Relaxed point defects in K2SrTh2Mo6O24 (P-1)

Each is one defect in a periodic cell, named by the atoms that it adds and removes. Nearby atoms may have rearranged, and its site needn't be the most stable one. Unless it was free, the lattice is the bulk crystal's, which may come from another functional.

As in place of one Th atom (AsK8Mo24O96Sr4Th7, charge +1), loosely relaxed in r2SCAN:
140
Lattice="-6.9739 -8.2988 0.0009 -9.0168 8.1812 -0.0089 3.5847 3.6772 -15.159" pbc="T T T"
Mo -1.835 -2.351 -15.133
Mo -6.958 9.754 -15.106
Mo -0.976 0.922 -14.973
Mo -6.062 1.198 -15.024
Mo -9.096 0.659 -14.832
O -1.313 5.487 -14.37
O -8.292 8.404 -14.351
O -7.401 -0.102 -14.284
O -5.833 -2.45 -14.152
O -1.888 -0.348 -14.181
O 1.923 3.059 -14.217
O -9.317 5.568 -14.127
O -1.267 2.343 -14.021
O -3.131 7.726 -14.039
O -5.787 8.885 -13.961
O -9.254 2.077 -13.875
O -6.092 2.46 -13.854
O -4.059 5.222 -13.856
O -6.772 6.117 -13.93
O -3.212 -2.525 -13.742
O -4.696 -0.033 -13.704
As -4.619 -1.652 -13.267
K -3.73 2.732 -12.756
K -11.793 3.096 -12.726
Sr 0.095 4.041 -12.695
Sr -7.75 4.086 -12.654
Th -5.115 7.144 -12.651
O -4.889 -2.428 -11.746
O -11.071 0.723 -11.301
O -5.951 5.397 -11.255
O -7.564 -2.311 -11.165
O 1.697 2.367 -11.191
O -1.445 2.882 -11.16
O -3.284 6.283 -11.216
O -3.113 0.724 -11.108
O -9.425 2.909 -11.138
O -6.685 7.866 -11.06
O -2.178 -2.17 -11.044
O -5.809 -0.189 -11.045
O -0.332 0.238 -10.965
O -8.353 0.278 -10.957
O -6.31 2.513 -11.044
O -8.513 5.766 -10.967
Mo -9.749 1.405 -10.343
Mo -1.731 1.36 -10.347
Mo -8.941 -1.762 -10.116
Mo -6.559 1.122 -10.071
Mo -7.557 9.23 -10.111
Mo -5.79 -1.961 -9.956
Mo -9.939 6.399 -9.997
Mo -6.805 6.052 -9.754
O -6.093 -3.609 -9.378
O -4.363 -1.523 -9.028
O -7.059 -1.059 -9.014
O -9.785 -0.423 -9.007
O -8.049 1.748 -8.983
O 0.068 1.807 -9.016
O -2.041 5.186 -8.959
O -8.046 7.251 -9.011
O -1.751 -0.36 -8.934
O -7.184 4.557 -8.879
O -5.378 6.655 -8.857
O -6.305 9.427 -8.853
O -10.619 2.071 -8.815
O -2.558 2.147 -8.782
O -5.35 1.22 -8.75
O -10.024 5.11 -8.747
K -3.55 -4.278 -8.578
K -4.549 3.917 -8.504
Th -0.855 3.46 -7.7
Th -3.486 0.29 -7.564
Th -8.86 3.401 -7.564
Th -11.509 0.167 -7.537
K -7.779 -0.233 -6.62
K -8.811 7.98 -6.621
O -6.019 -5.771 -6.355
O -6.881 -3.043 -6.417
O -2.256 -1.482 -6.257
O -9.816 1.47 -6.281
O -1.745 1.612 -6.335
O -7.024 2.464 -6.286
O -10.254 -1.526 -6.203
O -5.121 -0.932 -6.244
O -7.948 5.193 -6.192
O -4.214 -3.618 -6.108
O -12.397 1.819 -6.099
O -4.355 1.942 -6.112
O -10.606 3.955 -6.118
O -2.545 4.085 -6.119
O -6.172 7.316 -6.141
O -5.23 4.66 -6.031
Mo -5.547 -2.434 -5.401
Mo -6.564 5.82 -5.276
Mo -2.43 -2.821 -5.12
Mo -3.44 5.431 -5.06
Mo -4.819 -5.618 -5.05
Mo -5.791 2.642 -5.013
Mo -10.699 2.159 -4.755
Mo -2.628 2.258 -4.802
O -3.851 -2.187 -4.153
O -5.699 -4.233 -4.133
O -2.954 0.717 -4.09
O -12.06 3.3 -4.123
O -3.994 3.385 -4.109
O -4.838 6.078 -4.053
O -6.477 -1.781 -3.959
O -14.122 1.25 -3.978
O -6.024 1.295 -3.97
O -6.677 3.979 -4.039
O -9.151 -2.645 -3.854
O -11.047 0.668 -3.944
O -10.174 5.542 -3.942
O -9.314 2.792 -3.846
O -1.284 2.884 -3.826
O -7.446 6.457 -3.793
Th -7.299 -3.585 -2.501
Sr -4.637 -0.525 -2.535
K -8.707 0.339 -2.461
Th -8.39 4.613 -2.488
Sr -12.692 -0.516 -2.365
K -0.6 0.598 -2.407
O -3.263 1.311 -1.474
O -5.595 -2.558 -1.331
O -9.384 6.389 -1.289
O -6.608 -5.304 -1.198
O -7.758 2.815 -1.17
O -10.359 3.872 -1.184
O -6.647 5.639 -1.166
O -9.405 -4.374 -1.097
O -11.14 1.197 -1.093
O -5.228 3.299 -1.111
O -3.097 -1.895 -0.997
O -6.454 0.449 -0.981
O -13.091 3.173 -1.011
O -11.062 -1.988 -0.861
O -8.311 -2.025 -0.946
O -14.431 0.56 -0.681
Mo -3.621 2.686 -0.52
Mo -11.366 2.71 -0.272
Mo -6.6 1.914 -0.079

As in place of one Th atom (AsK8Mo24O96Sr4Th7, charge -1), loosely relaxed in r2SCAN:
140
Lattice="-6.9739 -8.2988 0.0009 -9.0168 8.1812 -0.0089 3.5847 3.6772 -15.159" pbc="T T T"
Mo -5.966 1.506 -15.066
Mo -6.998 9.766 -15.097
Mo -9.024 0.772 -14.856
Mo -1.035 0.837 -14.894
O 0.675 0.248 -14.253
O -9.242 5.509 -14.265
O -7.31 0.182 -14.221
O -6.111 2.976 -14.155
O 1.881 3.063 -14.196
O -1.225 5.548 -14.242
O -2.055 -0.416 -14.059
O -5.709 -2.077 -13.963
O -1.311 2.265 -13.97
O -6.748 6.145 -13.996
O -3.057 7.812 -14.019
O -5.799 8.902 -13.971
O -2.966 -2.885 -13.912
O -4.771 0.65 -13.935
O -9.297 2.193 -13.909
O -3.966 5.335 -13.885
Sr -7.839 4.128 -12.754
Th -3.977 -1.109 -12.675
K -11.838 2.971 -12.675
Sr 0.182 4.136 -12.718
Th -5.046 7.127 -12.727
K -3.821 2.998 -12.647
O -4.943 -2.874 -11.331
O -2.176 -2.034 -11.253
O -11.003 0.697 -11.337
O -3.066 0.696 -11.294
O -5.935 5.319 -11.333
O 1.717 2.348 -11.206
O -1.373 2.838 -11.21
O -3.262 6.296 -11.222
O -7.581 -2.461 -11.077
O -0.276 0.278 -11.05
O -9.337 2.861 -11.123
O -8.495 5.759 -11.053
O -6.643 7.839 -11.103
O -5.631 -0.388 -10.952
O -8.247 0.257 -10.983
O -6.165 2.258 -10.915
Mo -9.699 1.357 -10.352
Mo -1.73 1.375 -10.331
Mo -7.589 9.168 -10.202
Mo -8.946 -1.855 -10.053
Mo -6.58 0.876 -10.001
Mo -9.96 6.405 -10.032
Mo -6.833 5.956 -9.86
Mo -5.787 -2.268 -9.811
O -1.701 -0.423 -9.108
O 0.02 1.731 -9.053
O -8.115 7.149 -9.105
O -6.242 -3.811 -9.04
O -7.159 -1.127 -9.044
O -9.797 -0.431 -9.036
O -8.026 1.666 -8.959
O -7.204 4.468 -8.956
O -4.448 -1.755 -8.857
O -10.619 2.044 -8.865
O -2.532 2.165 -8.882
O -10.086 5.029 -8.888
O -2.18 5.109 -8.917
O -5.453 6.617 -8.913
O -6.38 9.348 -8.857
K -3.596 -4.402 -8.489
O -5.463 0.971 -8.489
K -4.624 3.744 -8.491
Th -0.878 3.394 -7.682
Th -11.586 0.144 -7.607
Th -8.884 3.384 -7.595
As -4.208 0.334 -7.298
K -8.93 7.968 -6.797
K -7.883 -0.297 -6.64
O -5.99 -5.742 -6.397
O -6.905 -3.022 -6.323
O -10.341 -1.558 -6.299
O -5.255 -0.801 -6.262
O -9.835 1.469 -6.337
O -7.029 2.436 -6.335
O -2.118 -1.548 -6.193
O -1.626 1.668 -6.232
O -4.378 1.769 -6.19
O -2.653 4.034 -6.185
O -8.013 5.178 -6.246
O -6.258 7.327 -6.203
O -4.232 -3.558 -6.092
O -12.421 1.809 -6.135
O -10.623 3.927 -6.128
O -5.333 4.636 -6.107
Mo -5.562 -2.405 -5.348
Mo -6.627 5.832 -5.34
Mo -3.499 5.391 -5.159
Mo -4.833 -5.607 -5.052
Mo -2.426 -2.82 -5.107
Mo -5.873 2.645 -4.982
Mo -10.709 2.146 -4.796
Mo -2.629 2.194 -4.834
O -5.731 -4.203 -4.156
O -3.882 -2.115 -4.169
O -4.115 3.316 -4.247
O -12.101 3.244 -4.131
O -6.776 3.931 -4.068
O -4.91 6.009 -4.135
O -9.199 -2.68 -3.987
O -11.017 0.619 -4.03
O -2.949 0.698 -4.03
O -14.183 1.249 -4.022
O -6.098 1.257 -3.999
O -6.466 -1.753 -3.908
O -9.359 2.797 -3.856
O -10.205 5.49 -3.873
O -1.407 2.938 -3.787
O -7.474 6.448 -3.843
Th -7.381 -3.554 -2.456
K -0.564 0.615 -2.506
Sr -12.583 -0.602 -2.426
Sr -4.563 -0.494 -2.435
K -8.597 0.567 -2.44
Th -8.421 4.674 -2.422
O -8.434 -1.777 -1.263
O -11.123 1.315 -1.256
O -9.449 6.475 -1.276
O -6.613 -5.323 -1.24
O -5.661 -2.572 -1.232
O -3.099 1.387 -1.235
O -7.636 2.911 -1.193
O -6.691 5.663 -1.178
O -9.341 -4.23 -1.121
O -10.372 3.995 -1.145
O -14.29 0.524 -0.991
O -6.288 0.582 -0.978
O -4.08 -4.846 -0.944
O -11.17 -1.981 -0.901
O -3.171 -1.919 -0.936
O -5.09 3.393 -0.914
Mo -11.392 2.741 -0.315
Mo -3.37 2.803 -0.282
Mo -5.424 -6.177 -0.093
Mo -6.424 2.051 -0.067

As in place of one Th atom (AsK8Mo24O96Sr4Th7, atomic moments summing to 0.8 μB), loosely relaxed in r2SCAN:
140
Lattice="-6.9739 -8.2988 0.0009 -9.0168 8.1812 -0.0089 3.5847 3.6772 -15.159" pbc="T T T"
Mo -1.892 -2.338 -15.071
Mo -6.958 9.774 -15.114
Mo -6 1.288 -15.039
Mo -0.984 0.915 -14.941
Mo -9.065 0.718 -14.841
O -7.372 0 -14.257
O -1.298 5.523 -14.282
O -8.284 8.446 -14.308
O 1.927 3.096 -14.248
O -1.917 -0.316 -14.113
O -9.333 5.6 -14.108
O -5.821 -2.215 -13.963
O -4.737 0.191 -13.965
O -1.253 2.359 -14.018
O -6.078 2.673 -14.012
O -3.096 7.757 -14.04
O -5.775 8.916 -13.969
O -9.267 2.138 -13.891
O -6.78 6.144 -13.924
O -3.257 -2.489 -13.763
O -4.046 5.263 -13.849
As -4.569 -1.41 -13.07
K -3.734 2.779 -12.778
K -11.832 3.152 -12.693
Sr -7.766 4.092 -12.693
Sr 0.136 4.071 -12.716
Th -5.09 7.161 -12.676
O -4.945 -2.703 -11.559
O -11.081 0.732 -11.301
O -5.94 5.381 -11.276
O -3.113 0.73 -11.155
O 1.68 2.343 -11.19
O -6.324 2.36 -11.165
O -9.417 2.9 -11.153
O -1.417 2.864 -11.168
O -3.277 6.311 -11.207
O -7.583 -2.424 -11.122
O -2.183 -2.18 -11.075
O -5.782 -0.338 -11.13
O -6.683 7.848 -11.068
O -8.37 0.25 -11.026
O -0.34 0.214 -10.976
O -8.513 5.755 -10.989
Mo -1.734 1.348 -10.362
Mo -9.728 1.388 -10.368
Mo -6.555 0.994 -10.151
Mo -8.935 -1.799 -10.084
Mo -7.564 9.203 -10.113
Mo -5.779 -2.118 -9.954
Mo -9.943 6.381 -10.022
Mo -6.795 6.033 -9.781
O -6.17 -3.68 -9.187
O -7.098 -1.05 -9.107
O -4.401 -1.584 -8.988
O -9.773 -0.422 -9.005
O -1.769 -0.39 -8.957
O -8.01 1.718 -9.041
O 0.059 1.763 -9.01
O -8.046 7.226 -9.027
O -7.183 4.53 -8.916
O -2.091 5.157 -8.923
O -5.378 6.633 -8.869
O -6.305 9.409 -8.858
O -5.336 1.145 -8.838
O -10.591 2.063 -8.822
O -2.563 2.118 -8.796
O -10.022 5.087 -8.775
K -3.547 -4.322 -8.553
K -4.567 3.864 -8.508
Th -0.857 3.437 -7.687
Th -11.506 0.158 -7.558
Th -3.505 0.249 -7.587
Th -8.849 3.367 -7.603
K -7.777 -0.262 -6.692
K -8.818 7.96 -6.638
O -6.904 -3.057 -6.36
O -6.023 -5.791 -6.333
O -2.267 -1.498 -6.27
O -9.808 1.455 -6.288
O -1.767 1.567 -6.324
O -7.026 2.441 -6.302
O -10.261 -1.542 -6.235
O -5.135 -0.942 -6.233
O -7.948 5.174 -6.219
O -6.176 7.301 -6.165
O -4.223 -3.627 -6.099
O -12.394 1.807 -6.098
O -4.367 1.902 -6.113
O -10.6 3.942 -6.136
O -2.567 4.052 -6.138
O -5.24 4.639 -6.049
Mo -5.552 -2.44 -5.376
Mo -6.572 5.808 -5.294
Mo -2.431 -2.837 -5.125
Mo -3.45 5.415 -5.088
Mo -4.814 -5.624 -5.034
Mo -5.801 2.627 -5.017
Mo -10.689 2.153 -4.764
Mo -2.637 2.242 -4.797
O -5.689 -4.244 -4.113
O -3.841 -2.189 -4.146
O -12.05 3.297 -4.129
O -4.012 3.369 -4.124
O -6.687 3.968 -4.055
O -4.841 6.068 -4.077
O -2.956 0.727 -4.024
O -14.103 1.245 -3.96
O -6.04 1.289 -3.964
O -10.169 5.531 -3.959
O -9.146 -2.673 -3.908
O -6.456 -1.779 -3.926
O -11.032 0.667 -3.94
O -9.313 2.797 -3.85
O -1.29 2.892 -3.849
O -7.446 6.45 -3.814
Th -7.31 -3.571 -2.479
Sr -4.606 -0.51 -2.483
Th -8.383 4.62 -2.465
K -8.664 0.441 -2.431
K -0.588 0.645 -2.366
Sr -12.672 -0.539 -2.341
O -5.62 -2.539 -1.289
O -3.195 1.305 -1.285
O -9.396 6.408 -1.31
O -6.589 -5.283 -1.206
O -7.705 2.85 -1.167
O -10.362 3.896 -1.167
O -6.671 5.65 -1.17
O -9.395 -4.361 -1.142
O -8.394 -1.917 -1.127
O -11.183 1.231 -1.089
O -3.101 -1.905 -0.997
O -5.166 3.307 -1.044
O -11.12 -2.038 -0.873
O -6.391 0.496 -0.946
O -13.105 3.257 -0.941
O -14.442 0.583 -0.644
Mo -3.54 2.741 -0.405
Mo -11.396 2.74 -0.258
Mo -6.54 1.964 -0.043

As in place of one Th atom (AsK8Mo24O96Sr4Th7, charge -3), loosely relaxed in r2SCAN:
140
Lattice="-6.9739 -8.2988 0.0009 -9.0168 8.1812 -0.0089 3.5847 3.6772 -15.159" pbc="T T T"
Mo -5.931 1.536 -15.088
Mo -6.95 9.785 -15.123
Mo -8.993 0.812 -14.886
Mo -1.013 0.851 -14.927
O 0.701 0.296 -14.256
O -7.282 0.227 -14.229
O -6.078 3.022 -14.2
O 1.939 3.092 -14.228
O -9.22 5.54 -14.243
O -1.221 5.595 -14.22
O -2.036 -0.374 -14.062
O -9.263 2.243 -13.955
O -1.298 2.296 -14.022
O -6.715 6.222 -13.958
O -3.023 7.857 -14.043
O -5.766 8.943 -13.967
O -2.936 -2.863 -13.898
O -5.709 -2.074 -13.945
O -4.747 0.694 -13.944
O -3.961 5.404 -13.864
Sr -7.798 4.15 -12.771
Sr 0.18 4.085 -12.802
Th -4 -1.08 -12.676
K -11.805 2.968 -12.575
K -3.868 3.065 -12.596
Th -4.945 7.266 -12.628
O -4.875 -3.012 -11.308
O -2.192 -2.03 -11.254
O -10.931 0.613 -11.294
O -3.089 0.707 -11.289
O -1.366 2.822 -11.264
O -5.934 5.325 -11.325
O 1.69 2.333 -11.207
O -9.308 2.848 -11.184
O -3.246 6.12 -11.219
O -5.64 -0.596 -11.07
O -8.345 -0.072 -11.129
O -6.24 2.119 -11.143
O -8.509 5.749 -11.052
O -6.673 7.83 -11.091
O -7.524 -2.656 -11.026
O -0.294 0.258 -11.042
Mo -9.454 1.346 -10.339
Mo -1.734 1.388 -10.345
Mo -6.806 0.803 -10.211
Mo -7.608 9.16 -10.19
Mo -9.967 6.404 -10.039
Mo -1.991 6.367 -10.034
Mo -5.851 -2.322 -9.945
Mo -6.835 5.94 -9.857
O -7.184 -1.174 -9.115
O -1.737 -0.426 -9.112
O -0.006 1.729 -9.055
O -8.132 7.136 -9.096
O -6.199 -3.784 -8.987
O -9.747 -0.561 -9.01
O -7.22 4.44 -8.976
O -8.026 1.602 -8.883
O -2.527 2.187 -8.916
O -10.113 5.032 -8.899
O -2.164 5.036 -8.886
O -5.46 6.612 -8.925
O -4.482 -1.668 -8.814
O -10.598 1.996 -8.818
O -6.418 9.353 -8.841
O -5.478 0.834 -8.632
K -3.584 -4.415 -8.526
K -4.719 3.521 -8.387
As -4.26 -0.129 -7.852
Th -11.555 0.168 -7.645
Th -8.928 3.346 -7.602
Th -0.905 3.378 -7.618
K -8.954 7.977 -6.784
K -7.851 -0.284 -6.698
O -5.984 -5.787 -6.371
O -5.258 -0.91 -6.386
O -6.93 -3.082 -6.295
O -10.342 -1.537 -6.307
O -9.819 1.444 -6.289
O -7.09 2.486 -6.281
O -8.041 5.217 -6.285
O -2.142 -1.589 -6.245
O -1.684 1.688 -6.206
O -2.646 4.084 -6.177
O -6.25 7.329 -6.235
O -4.233 -3.592 -6.107
O -12.399 1.796 -6.107
O -10.625 3.909 -6.127
O -5.332 4.683 -6.115
O -4.425 1.955 -6.016
Mo -5.56 -2.414 -5.384
Mo -6.65 5.834 -5.363
Mo -2.434 -2.832 -5.119
Mo -3.499 5.435 -5.122
Mo -4.819 -5.617 -5.036
Mo -5.828 2.649 -5.009
Mo -10.698 2.143 -4.776
Mo -2.717 2.238 -4.82
O -3.886 -2.116 -4.192
O -5.719 -4.226 -4.14
O -12.091 3.26 -4.124
O -4.075 3.49 -4.148
O -6.744 4.054 -4.08
O -4.896 6.111 -4.149
O -9.166 -2.604 -3.981
O -10.991 0.642 -3.961
O -2.998 0.754 -3.972
O -14.146 1.245 -3.987
O -6.445 -1.731 -3.946
O -6.101 1.346 -3.903
O -9.35 2.825 -3.852
O -10.202 5.512 -3.901
O -7.5 6.511 -3.872
O -1.435 2.982 -3.786
Th -7.382 -3.563 -2.488
K -8.546 0.591 -2.46
K -0.563 0.655 -2.51
Th -8.362 4.689 -2.48
Sr -12.589 -0.561 -2.429
Sr -4.586 -0.474 -2.448
O -5.632 -2.566 -1.267
O -8.398 -1.762 -1.286
O -9.406 6.494 -1.303
O -6.592 -5.295 -1.232
O -11.079 1.345 -1.2
O -3.101 1.398 -1.207
O -7.611 2.934 -1.204
O -6.656 5.695 -1.206
O -9.317 -4.218 -1.104
O -10.339 4.03 -1.141
O -3.132 -1.886 -0.957
O -14.27 0.559 -0.979
O -4.05 -4.811 -0.917
O -11.134 -1.961 -0.93
O -6.282 0.598 -0.929
O -5.069 3.417 -0.911
Mo -11.337 2.784 -0.269
Mo -3.364 2.825 -0.27
Mo -5.398 -6.141 -0.076
Mo -6.429 2.09 -0.051

As in place of one Th atom (AsK8Mo24O96Sr4Th7, charge -2, atomic moments summing to 0.9 μB), loosely relaxed in r2SCAN:
140
Lattice="-6.9739 -8.2988 0.0009 -9.0168 8.1812 -0.0089 3.5847 3.6772 -15.159" pbc="T T T"
Mo -5.962 1.507 -15.067
Mo -6.991 9.764 -15.098
Mo -9.023 0.771 -14.861
Mo -1.034 0.834 -14.89
O -9.244 5.51 -14.257
O -8.337 8.432 -14.257
O -7.309 0.182 -14.221
O -6.116 2.983 -14.163
O 1.89 3.064 -14.2
O -1.225 5.543 -14.245
O -2.05 -0.412 -14.058
O -5.716 -2.088 -13.966
O -1.305 2.266 -13.968
O -6.75 6.142 -13.987
O -3.056 7.808 -14.024
O -5.796 8.905 -13.967
O -2.967 -2.888 -13.909
O -4.774 0.66 -13.939
O -9.299 2.189 -13.91
O -3.965 5.33 -13.885
Sr -7.843 4.113 -12.751
Sr 0.194 4.128 -12.721
Th -5.043 7.132 -12.728
Th -4.011 -1.109 -12.643
K -11.858 2.992 -12.64
K -3.85 3.01 -12.618
O -4.897 -2.949 -11.327
O -2.171 -2.032 -11.253
O -11.028 0.693 -11.332
O -3.041 0.711 -11.308
O -5.937 5.305 -11.333
O 1.733 2.337 -11.198
O -1.362 2.85 -11.21
O -3.278 6.302 -11.231
O -7.604 -2.479 -11.115
O -9.375 2.874 -11.131
O -6.645 7.825 -11.102
O -5.532 -0.509 -10.968
O -8.308 0.234 -10.999
O -0.267 0.28 -11.048
O -6.134 2.206 -10.992
O -8.498 5.752 -11.048
Mo -9.718 1.365 -10.349
Mo -1.72 1.387 -10.332
Mo -7.589 9.158 -10.199
Mo -8.93 -1.848 -10.087
Mo -6.626 0.877 -10.04
Mo -9.964 6.401 -10.023
Mo -6.838 5.946 -9.862
Mo -5.731 -2.229 -9.84
O -6.294 -3.772 -9.071
O -7.152 -1.113 -9.095
O -1.702 -0.42 -9.111
O 0.024 1.737 -9.053
O -8.121 7.141 -9.101
O -9.817 -0.437 -9.034
O -8.08 1.691 -8.952
O -7.209 4.46 -8.958
O -10.657 2.045 -8.861
O -2.524 2.178 -8.889
O -10.101 5.024 -8.885
O -2.176 5.126 -8.931
O -5.459 6.604 -8.915
O -4.413 -1.83 -8.813
O -6.392 9.323 -8.843
K -3.649 -4.437 -8.479
K -4.638 3.721 -8.491
O -5.49 0.98 -8.402
Th -0.868 3.439 -7.698
Th -11.573 0.133 -7.603
Th -8.897 3.36 -7.601
As -4.236 0.369 -7.34
K -8.913 8.002 -6.799
K -7.867 -0.283 -6.709
O -5.979 -5.717 -6.41
O -6.897 -3.006 -6.32
O -10.336 -1.557 -6.291
O -5.249 -0.792 -6.25
O -9.839 1.459 -6.328
O -7.042 2.442 -6.301
O -2.09 -1.549 -6.185
O -1.619 1.693 -6.236
O -4.381 1.791 -6.165
O -2.648 4.049 -6.189
O -8.017 5.178 -6.25
O -6.254 7.315 -6.203
O -4.222 -3.551 -6.082
O -12.422 1.808 -6.127
O -10.627 3.92 -6.119
O -5.33 4.637 -6.109
Mo -5.553 -2.382 -5.346
Mo -6.632 5.82 -5.34
Mo -4.835 -5.597 -5.054
Mo -2.422 -2.819 -5.109
Mo -3.495 5.393 -5.147
Mo -5.859 2.647 -4.981
Mo -10.714 2.14 -4.791
Mo -2.622 2.205 -4.842
O -5.729 -4.197 -4.152
O -3.872 -2.106 -4.165
O -4.098 3.344 -4.24
O -12.106 3.234 -4.119
O -6.759 3.956 -4.061
O -4.905 6.019 -4.133
O -9.189 -2.674 -3.979
O -11.018 0.616 -4.016
O -2.941 0.711 -4.031
O -14.203 1.253 -4.035
O -6.084 1.276 -3.972
O -6.458 -1.741 -3.9
O -9.36 2.795 -3.855
O -10.205 5.478 -3.864
O -1.399 2.946 -3.784
O -7.482 6.453 -3.846
Th -7.374 -3.555 -2.454
K -8.578 0.559 -2.463
K -0.562 0.616 -2.504
Sr -12.588 -0.599 -2.421
Sr -4.554 -0.49 -2.432
Th -8.414 4.663 -2.429
O -8.435 -1.774 -1.268
O -9.442 6.471 -1.278
O -6.612 -5.32 -1.236
O -5.655 -2.568 -1.231
O -11.123 1.314 -1.248
O -3.098 1.386 -1.239
O -7.635 2.903 -1.196
O -6.691 5.663 -1.181
O -9.343 -4.23 -1.12
O -10.367 3.992 -1.137
O -14.292 0.529 -0.987
O -6.285 0.576 -0.977
O -4.075 -4.845 -0.936
O -11.174 -1.985 -0.902
O -3.162 -1.917 -0.935
O -5.092 3.39 -0.914
Mo -11.39 2.74 -0.306
Mo -3.369 2.801 -0.281
Mo -5.431 -6.173 -0.081
Mo -6.425 2.048 -0.068
